Relaxed surfaces of HfPt2 (Fm-3m)

Miller indices refer to the conventional cell with roughly a = 6.2 Å. A slab's termination, or an adsorbate's site, needn't be the most stable one. Unless it was free, the lattice is the bulk crystal's, which may come from another functional.

A (331) slab (10 Hf and 20 Pt atoms), relaxed in r2SCAN with the first 12 atoms held:
30
Lattice="4.3892 0 0 2.1946 9.5661 0 0 0 28.5285" pbc="T T F"
Pt 2.195 2.517 11.772
Hf 4.389 1.007 12.128
Pt 4.389 9.063 12.484
Pt 4.389 6.042 13.196
Hf 2.195 4.531 13.552
Pt 4.389 3.021 13.908
Pt 0 0 14.62
Hf 4.389 8.056 14.976
Pt 2.195 6.545 15.332
Pt 2.195 3.524 16.044
Hf 4.389 2.014 16.4
Pt 2.195 0.503 16.756
Pt 4.389 7.651 8.01
Pt 4.389 4.925 8.322
Pt 2.195 0.82 8.458
Hf 2.195 8.995 9.017
Hf 2.195 3.542 9.07
Pt 4.389 2.078 9.687
Hf 4.389 6.63 10.39
Pt 2.195 5.214 11.047
Pt 2.195 7.91 11.328
Pt 4.389 4.677 17.2
Pt 4.389 7.373 17.481
Hf 2.195 5.957 18.138
Pt 4.389 0.943 18.841
Hf 4.389 3.592 19.512
Hf 4.389 9.045 19.458
Pt 2.195 2.201 20.07
Pt 2.195 7.662 20.206
Pt 2.195 4.936 20.519

A (311) slab (8 Hf and 16 Pt atoms), relaxed in r2SCAN with the first 9 atoms held:
24
Lattice="4.3892 0 0 -2.1946 7.2787 0 0 0 29.5047" pbc="T T F"
Pt 0 0 12.647
Hf 2.195 4.632 13.115
Pt 2.195 1.985 13.583
Pt 0 3.97 14.518
Hf 0 1.323 14.986
Pt 2.195 5.955 15.454
Pt 2.195 0.662 16.39
Hf 0 5.294 16.858
Pt 0 2.647 17.326
Pt 2.195 5.981 8.493
Pt 2.195 0.369 8.608
Hf 0 1.838 8.813
Pt 2.195 3.333 9.439
Hf 0 5.071 9.664
Hf 2.195 1.001 11.158
Pt 0 2.73 11.318
Pt 0 5.712 12.119
Pt 2.195 4.344 18.115
Hf 2.195 1.675 18.859
Pt 0 6.254 19.425
Pt 0 3.498 20.119
Pt 0 0.647 20.333
Hf 2.195 5.061 20.572
Pt 2.195 2.343 21.28

A (210) slab (10 Hf and 20 Pt atoms), relaxed in r2SCAN with the first 10 atoms held:
30
Lattice="6.2073 0 0 -3.1036 6.94 0 0 0 28.8799" pbc="T T F"
Hf 0 5.552 12.358
Pt -1.552 3.47 13.052
Pt 1.552 3.47 13.052
Hf 0 1.388 13.746
Pt -1.552 6.246 14.44
Pt 1.552 6.246 14.44
Hf 3.104 4.164 15.134
Pt 1.552 2.082 15.828
Pt 4.655 2.082 15.828
Hf 3.104 0 16.522
Pt 1.748 2.774 8.532
Pt 3.725 0.884 8.839
Pt -1.112 3.332 8.758
Hf 1.127 5.269 9.209
Hf -0.052 1.182 9.87
Pt -1.269 5.759 10.001
Hf 3.265 3.126 10.658
Pt 2.565 5.593 11.332
Pt 1.737 0.998 11.777
Pt 4.447 1.043 11.885
Pt -1.343 4.509 16.995
Pt 1.367 4.554 17.103
Pt -2.565 6.899 17.548
Hf -0.161 2.426 18.222
Pt 1.269 6.733 18.879
Hf 3.155 4.37 19.01
Hf 1.977 0.283 19.671
Pt -0.621 4.668 20.041
Pt 4.216 2.22 20.122
Pt 1.356 2.778 20.348
